Relaxed structures from a DFT study of the C vacancy at the perfect 60° dislocation in C (Fd-3m)

They can include metastable forms and reference structures, such as a clean host or a free molecule. Learned potentials proposed many of the starting structures, and made any amorphous part.

The defect in the dipole's cell (C575, charge +1, net moment 1 μB), relaxed in r2SCAN:
575
Lattice="12.0139 -12.4428 -0.6618 14.2418 12.4428 0.4701 0 0 10.0687" pbc="T T T"
C 15.693 -0.217 -0.068
C 17.063 0.376 -0.09
C 12.981 -10.641 0.027
C 14.511 -10.133 0.045
C 10.179 -2.405 0.028
C 14.504 -2.33 0.018
C 11.557 -1.851 -0.011
C 15.937 -1.767 0.018
C 10.154 -10.093 0.063
C 10.252 -8.558 0.101
C 14.618 -8.58 0.077
C 16.137 -8.084 0.109
C 11.713 -8.046 0.083
C 11.748 -6.504 0.092
C 16.156 -6.497 0.113
C 8.881 -6.022 0.148
C 13.201 -5.98 0.082
C 8.87 -4.516 0.131
C 13.168 -4.425 0.064
C 17.622 -4.348 0.134
C 10.269 -3.954 0.081
C 14.612 -3.889 0.062
C 7.423 -2.126 0.141
C 7.441 -6.513 0.221
C 17.646 -5.966 0.154
C 19.118 -3.777 0.184
C 19.078 -2.138 0.16
C 7.207 -0.686 0.198
C 6.018 -4.053 0.326
C 20.755 -1.686 0.324
C 4.586 -4.483 0.393
C 6.043 -2.595 0.359
C 25.501 -0.262 0.436
C 20.951 -0.157 0.426
C 3.331 -1.871 0.523
C 22.719 0.348 0.472
C 3.573 -0.318 0.633
C 0.766 0.256 0.64
C 22.927 1.867 0.553
C 5.084 0.115 0.696
C 20.183 2.459 0.704
C 20.218 3.975 0.74
C 21.66 4.431 0.672
C 5.442 1.658 0.756
C 18.809 6.47 0.84
C 18.798 1.992 0.903
C 7.201 2.148 0.905
C 7.14 3.776 0.883
C 8.642 4.354 0.93
C 17.391 4.477 0.92
C 8.615 5.967 0.913
C 17.377 5.987 0.909
C 10.333 1.78 1.042
C 11.759 2.333 1.042
C 16.077 2.396 1.023
C 11.652 3.892 1
C 15.988 3.937 0.975
C 13.093 4.424 0.997
C 13.062 5.977 0.983
C 10.106 6.497 0.954
C 14.514 6.497 0.972
C 14.55 8.041 0.985
C 10.125 8.081 0.962
C 16.01 8.549 0.967
C 11.643 8.576 0.995
C 11.747 10.129 1.031
C 16.114 10.092 1.008
C 13.28 10.635 1.047
C 9.234 -0.343 1.144
C 10.587 0.221 1.129
C 14.7 1.845 1.065
C 13.723 -1.819 1.249
C 13.52 -0.26 1.175
C 17.886 0.017 1.19
C 14.915 0.288 1.156
C 10.816 -10.625 1.299
C 12.308 -10.112 1.298
C 12.416 -8.565 1.33
C 13.905 -8.052 1.335
C 13.935 -6.493 1.343
C 11.001 -4.453 1.339
C 15.38 -4.389 1.339
C 12.42 -3.915 1.313
C 12.316 -2.36 1.266
C 16.757 -2.232 1.316
C 9.448 -1.923 1.284
C 18.295 -1.585 1.338
C 9.564 -8.035 1.38
C 9.594 -6.518 1.392
C 18.395 -6.5 1.438
C 11.028 -5.992 1.357
C 15.414 -5.97 1.357
C 8.167 -4.057 1.417
C 16.859 -3.829 1.361
C 8.131 -2.589 1.359
C 6.73 -6.017 1.519
C 6.737 -4.538 1.532
C 19.878 -4.317 1.475
C 21.408 -3.825 1.548
C 21.477 -2.255 1.586
C 23.079 -1.775 1.633
C 3.893 -3.95 1.689
C 3.961 -2.431 1.74
C 5.365 -2.018 1.702
C 23.327 -0.233 1.696
C 24.862 0.274 1.71
C 20.757 0.499 1.719
C 7.132 -0.627 1.898
C 5.664 -0.501 1.936
C 1.422 -0.276 1.889
C 2.945 0.224 1.913
C 20.858 1.961 1.894
C 22.297 2.419 1.85
C 22.361 3.927 1.895
C 3.178 1.767 1.963
C 4.774 2.239 2.011
C 4.853 3.816 2.041
C 19.524 4.483 2.045
C 6.383 4.311 2.109
C 19.528 5.971 2.058
C 7.866 6.497 2.146
C 8.037 1.68 2.226
C 18.167 2.437 2.211
C 9.419 3.851 2.219
C 18.117 3.975 2.157
C 10.887 4.402 2.24
C 15.256 4.445 2.235
C 10.853 5.975 2.225
C 15.232 5.983 2.221
C 12.329 6.494 2.24
C 16.665 6.502 2.184
C 16.697 8.021 2.2
C 8.341 0.147 2.302
C 12.536 1.818 2.326
C 16.815 1.904 2.305
C 9.518 2.282 2.258
C 13.94 2.357 2.308
C 13.839 3.911 2.262
C 12.36 8.05 2.251
C 13.849 8.561 2.255
C 13.96 10.109 2.292
C 15.452 10.619 2.292
C 11.349 -0.289 2.421
C 12.739 0.257 2.404
C 17.123 0.376 2.427
C 12.981 -10.64 2.545
C 10.182 -2.406 2.55
C 14.506 -2.328 2.531
C 11.558 -1.85 2.51
C 15.943 -1.767 2.533
C 15.717 -0.218 2.45
C 10.16 -10.094 2.579
C 14.509 -10.132 2.562
C 10.255 -8.557 2.617
C 14.617 -8.579 2.593
C 16.137 -8.083 2.625
C 11.715 -8.046 2.6
C 11.748 -6.503 2.608
C 16.156 -6.496 2.63
C 13.202 -5.979 2.598
C 13.169 -4.424 2.58
C 17.623 -4.347 2.65
C 10.271 -3.953 2.602
C 14.612 -3.888 2.578
C 7.386 -2.047 2.571
C 7.451 -6.504 2.74
C 8.887 -6.018 2.674
C 17.647 -5.966 2.669
C 8.875 -4.519 2.659
C 19.123 -3.773 2.695
C 19.084 -2.127 2.681
C 6.022 -4.032 2.836
C 20.796 -1.685 2.845
C 4.588 -4.472 2.905
C 6.041 -2.557 2.861
C 21.12 -0.16 2.921
C 3.339 -1.872 3.046
C 25.509 -0.262 2.956
C 22.741 0.33 2.972
C 22.937 1.864 3.067
C 3.598 -0.324 3.166
C 5.185 0.116 3.233
C 0.764 0.255 3.158
C 20.223 2.531 3.242
C 21.674 4.451 3.192
C 5.475 1.66 3.278
C 20.241 4.005 3.256
C 7.197 2.142 3.423
C 7.142 3.775 3.404
C 8.642 4.354 3.448
C 17.387 4.492 3.425
C 8.615 5.967 3.431
C 17.376 5.996 3.415
C 18.811 6.48 3.352
C 18.879 2.015 3.512
C 16.071 2.402 3.541
C 11.65 3.891 3.517
C 15.986 3.944 3.488
C 13.092 4.423 3.514
C 13.061 5.977 3.5
C 10.108 6.496 3.471
C 14.514 6.498 3.489
C 14.551 8.041 3.502
C 10.127 8.078 3.48
C 16.011 8.549 3.484
C 11.646 8.575 3.511
C 11.754 10.127 3.547
C 16.116 10.092 3.529
C 10.541 0.221 3.634
C 10.322 1.777 3.557
C 14.696 1.847 3.58
C 11.755 2.33 3.559
C 13.284 10.634 3.563
C 9.146 -0.363 3.653
C 13.52 -0.259 3.683
C 14.91 0.288 3.666
C 10.817 -10.626 3.819
C 12.307 -10.114 3.817
C 12.415 -8.567 3.848
C 12.421 -3.915 3.83
C 12.317 -2.361 3.782
C 16.743 -2.282 3.834
C 9.429 -1.908 3.792
C 13.722 -1.82 3.764
C 17.923 -0.155 3.788
C 13.903 -8.054 3.853
C 9.568 -8.035 3.899
C 9.599 -6.519 3.91
C 13.933 -6.497 3.86
C 11.03 -5.992 3.875
C 15.409 -5.977 3.874
C 11.004 -4.453 3.856
C 15.374 -4.403 3.856
C 8.149 -4.016 3.92
C 16.842 -3.85 3.877
C 8.096 -2.502 3.86
C 18.224 -1.681 3.869
C 18.395 -6.498 3.954
C 6.733 -6.002 4.033
C 6.735 -4.523 4.044
C 19.88 -4.312 3.993
C 21.412 -3.825 4.068
C 21.496 -2.255 4.106
C 3.901 -3.945 4.207
C 5.409 -2.009 4.228
C 23.091 -1.778 4.15
C 23.341 -0.235 4.216
C 24.86 0.271 4.228
C 20.619 0.491 4.194
C 19.14 0.604 4.2
C 3.982 -2.424 4.261
C 1.419 -0.275 4.402
C 2.935 0.224 4.423
C 20.904 2.001 4.402
C 22.307 2.419 4.37
C 22.372 3.934 4.411
C 5.76 -0.535 4.514
C 3.176 1.768 4.475
C 4.774 2.242 4.524
C 4.853 3.818 4.557
C 6.383 4.314 4.626
C 19.523 4.514 4.558
C 19.529 5.99 4.572
C 18.128 2.569 4.718
C 9.417 3.848 4.736
C 18.093 4.037 4.666
C 10.852 5.974 4.743
C 15.232 5.986 4.738
C 7.866 6.499 4.663
C 16.666 6.504 4.7
C 16.701 8.024 4.718
C 8.036 1.658 4.755
C 12.534 1.818 4.841
C 16.807 1.914 4.802
C 9.516 2.274 4.777
C 13.939 2.358 4.823
C 13.838 3.912 4.779
C 10.886 4.4 4.758
C 15.256 4.448 4.752
C 12.329 6.493 4.757
C 12.361 8.05 4.769
C 13.849 8.561 4.773
C 13.96 10.108 4.809
C 15.449 10.619 4.808
C 11.347 -0.29 4.93
C 8.394 0.105 4.89
C 12.737 0.258 4.912
C 17.022 0.337 4.941
C 14.498 -2.337 5.049
C 11.557 -1.849 5.022
C 15.925 -1.782 5.049
C 15.669 -0.226 4.958
C 12.982 -10.642 5.064
C 10.153 -10.101 5.101
C 14.511 -10.134 5.08
C 10.254 -8.56 5.136
C 14.617 -8.581 5.111
C 16.136 -8.085 5.143
C 11.713 -8.048 5.118
C 11.748 -6.505 5.126
C 16.154 -6.5 5.147
C 13.199 -5.982 5.116
C 13.166 -4.428 5.098
C 10.271 -3.95 5.115
C 14.607 -3.895 5.095
C 10.18 -2.403 5.062
C 8.887 -6.011 5.182
C 17.645 -5.968 5.187
C 8.874 -4.51 5.165
C 17.617 -4.356 5.168
C 19.12 -3.778 5.217
C 19.056 -2.152 5.195
C 7.424 -2.124 5.176
C 7.207 -0.685 5.232
C 7.454 -6.494 5.255
C 4.586 -4.477 5.426
C 6.019 -4.049 5.36
C 6.043 -2.592 5.394
C 20.824 -1.668 5.356
C 21.188 -0.128 5.424
C 25.506 -0.263 5.477
C 22.699 0.309 5.487
C 3.331 -1.871 5.558
C 22.937 1.86 5.587
C 3.572 -0.318 5.668
C 5.083 0.115 5.731
C 0.765 0.254 5.678
C 20.219 2.58 5.735
C 21.677 4.464 5.705
C 5.441 1.658 5.79
C 20.244 4.036 5.767
C 19.051 0.674 5.899
C 7.201 2.148 5.939
C 18.835 2.117 5.933
C 7.14 3.776 5.918
C 8.615 5.967 5.948
C 17.373 6.002 5.941
C 18.808 6.481 5.873
C 11.652 3.893 6.034
C 15.985 3.946 6.007
C 8.642 4.355 5.965
C 13.092 4.425 6.031
C 17.382 4.506 5.95
C 13.062 5.978 6.017
C 10.108 6.496 5.989
C 14.514 6.499 6.007
C 14.55 8.042 6.02
C 10.128 8.078 5.998
C 16.01 8.549 6.001
C 11.647 8.575 6.03
C 16.113 10.092 6.044
C 10.332 1.78 6.076
C 14.694 1.846 6.097
C 11.758 2.334 6.076
C 16.07 2.4 6.053
C 11.756 10.126 6.067
C 13.284 10.634 6.083
C 9.235 -0.342 6.179
C 13.511 -0.261 6.207
C 17.855 -0.11 6.231
C 10.587 0.222 6.163
C 14.899 0.286 6.187
C 10.813 -10.629 6.337
C 12.303 -10.116 6.335
C 12.418 -3.916 6.348
C 12.314 -2.362 6.3
C 9.449 -1.921 6.318
C 13.718 -1.821 6.283
C 12.414 -8.568 6.366
C 13.902 -8.055 6.371
C 9.562 -8.036 6.415
C 9.595 -6.517 6.426
C 13.932 -6.498 6.377
C 11.027 -5.993 6.392
C 15.408 -5.977 6.392
C 11.001 -4.453 6.374
C 15.373 -4.403 6.373
C 16.841 -3.85 6.395
C 8.132 -2.586 6.394
C 16.739 -2.277 6.351
C 18.218 -1.66 6.374
C 18.395 -6.5 6.472
C 19.877 -4.316 6.51
C 8.169 -4.054 6.452
C 6.733 -6.007 6.555
C 6.739 -4.532 6.567
C 21.408 -3.823 6.584
C 21.488 -2.25 6.62
C 20.503 0.522 6.629
C 3.893 -3.949 6.725
C 5.365 -2.017 6.738
C 23.085 -1.776 6.672
C 23.325 -0.235 6.733
C 24.844 0.267 6.75
C 3.961 -2.43 6.775
C 7.132 -0.626 6.933
C 1.42 -0.276 6.927
C 2.944 0.224 6.949
C 20.856 1.997 6.902
C 22.281 2.41 6.875
C 22.362 3.93 6.926
C 5.664 -0.501 6.971
C 3.178 1.767 6.999
C 4.773 2.238 7.046
C 4.853 3.815 7.076
C 6.383 4.311 7.144
C 19.524 4.512 7.079
C 19.528 5.987 7.094
C 18.147 2.525 7.22
C 18.103 4.018 7.187
C 7.865 6.498 7.181
C 16.664 6.506 7.221
C 16.697 8.023 7.238
C 8.341 0.147 7.337
C 8.037 1.68 7.261
C 16.816 1.91 7.315
C 9.518 2.282 7.293
C 13.938 2.358 7.341
C 9.419 3.852 7.253
C 13.837 3.912 7.296
C 10.887 4.403 7.276
C 15.254 4.448 7.269
C 10.853 5.975 7.261
C 15.231 5.985 7.256
C 12.329 6.494 7.276
C 12.361 8.051 7.287
C 13.849 8.561 7.292
C 13.96 10.108 7.33
C 15.452 10.619 7.329
C 12.738 0.257 7.44
C 17.071 0.361 7.449
C 12.535 1.818 7.36
C 11.558 -1.851 7.545
C 11.349 -0.289 7.457
C 15.696 -0.221 7.477
C 12.979 -10.641 7.581
C 10.142 -10.103 7.613
C 14.508 -10.133 7.597
C 14.616 -8.58 7.628
C 11.71 -8.05 7.635
C 11.746 -6.506 7.643
C 13.199 -5.982 7.633
C 13.166 -4.428 7.615
C 10.271 -3.953 7.638
C 14.608 -3.893 7.613
C 10.182 -2.406 7.585
C 14.501 -2.334 7.568
C 7.386 -2.047 7.606
C 15.931 -1.777 7.567
C 10.248 -8.562 7.652
C 16.135 -8.084 7.66
C 16.154 -6.499 7.665
C 8.886 -6.018 7.709
C 17.645 -5.968 7.704
C 8.875 -4.519 7.694
C 17.617 -4.354 7.685
C 19.116 -3.776 7.731
C 19.06 -2.143 7.708
C 7.451 -6.503 7.775
C 4.588 -4.472 7.944
C 6.022 -4.033 7.873
C 6.041 -2.557 7.896
C 20.78 -1.669 7.864
C 21.069 -0.133 7.924
C 25.496 -0.262 7.993
C 22.65 0.314 7.99
C 3.339 -1.872 8.082
C 22.914 1.855 8.097
C 3.598 -0.324 8.201
C 0.758 0.255 8.195
C 21.672 4.453 8.224
C 5.185 0.115 8.268
C 5.475 1.66 8.313
C 20.221 2.554 8.252
C 20.241 4.017 8.287
C 18.863 2.057 8.441
C 7.142 3.775 8.438
C 18.81 6.479 8.392
C 7.197 2.142 8.457
C 15.985 3.945 8.52
C 8.642 4.354 8.483
C 13.092 4.423 8.549
C 17.385 4.495 8.465
C 8.615 5.967 8.465
C 13.061 5.977 8.535
C 17.375 5.998 8.458
C 10.106 6.497 8.507
C 14.514 6.497 8.525
C 14.55 8.041 8.538
C 10.125 8.082 8.515
C 16.011 8.548 8.521
C 11.643 8.577 8.549
C 10.322 1.776 8.592
C 14.696 1.847 8.611
C 11.755 2.33 8.594
C 16.069 2.404 8.564
C 11.65 3.89 8.552
C 11.748 10.129 8.586
C 16.116 10.091 8.566
C 13.278 10.635 8.602
C 9.146 -0.364 8.688
C 13.522 -0.259 8.723
C 10.541 0.22 8.67
C 14.911 0.29 8.702
C 12.317 -2.361 8.818
C 9.429 -1.909 8.827
C 13.723 -1.819 8.801
C 17.886 -0.128 8.778
C 19.078 0.655 8.766
C 10.808 -10.626 8.851
C 12.303 -10.114 8.85
C 12.413 -8.567 8.882
C 13.902 -8.054 8.887
C 9.56 -8.042 8.933
C 9.594 -6.525 8.944
C 13.932 -6.497 8.895
C 11.027 -5.995 8.91
C 15.409 -5.976 8.909
C 11.003 -4.455 8.892
C 15.375 -4.401 8.891
C 12.421 -3.916 8.866
C 16.843 -3.847 8.913
C 8.095 -2.504 8.895
C 16.744 -2.276 8.871
C 18.224 -1.668 8.897
C 18.395 -6.498 8.989
C 19.876 -4.312 9.027
C 8.148 -4.02 8.955
C 6.73 -6.011 9.069
C 6.733 -4.528 9.08
C 21.404 -3.819 9.1
C 21.474 -2.241 9.135
C 3.901 -3.947 9.243
C 23.066 -1.772 9.191
C 23.282 -0.234 9.246
C 20.487 0.508 9.222
C 3.982 -2.425 9.297
C 5.409 -2.01 9.263
C 24.84 0.275 9.266
C 1.417 -0.275 9.436
C 20.86 1.976 9.434
C 22.279 2.402 9.397
C 22.358 3.92 9.445
C 5.76 -0.535 9.549
C 2.935 0.224 9.457
C 3.176 1.768 9.509
C 4.774 2.242 9.559
C 4.853 3.818 9.591
C 19.521 4.491 9.599
C 19.528 5.977 9.613
C 18.134 2.509 9.745
C 18.099 4.008 9.705
C 6.383 4.314 9.661
C 7.865 6.499 9.698
C 16.668 6.5 9.739
C 8.036 1.657 9.79
C 16.801 1.913 9.82
C 9.516 2.273 9.811
C 9.417 3.847 9.771
C 13.84 3.911 9.814
C 10.886 4.4 9.792
C 15.258 4.445 9.787
C 10.852 5.974 9.777
C 15.233 5.983 9.774
C 12.328 6.493 9.792
C 16.701 8.022 9.755
C 12.359 8.05 9.804
C 13.848 8.561 9.808
C 13.958 10.108 9.845
C 15.448 10.619 9.843
C 8.394 0.104 9.925
C 12.74 0.257 9.948
C 12.537 1.817 9.876
C 13.942 2.357 9.858
C 11.348 -0.29 9.966
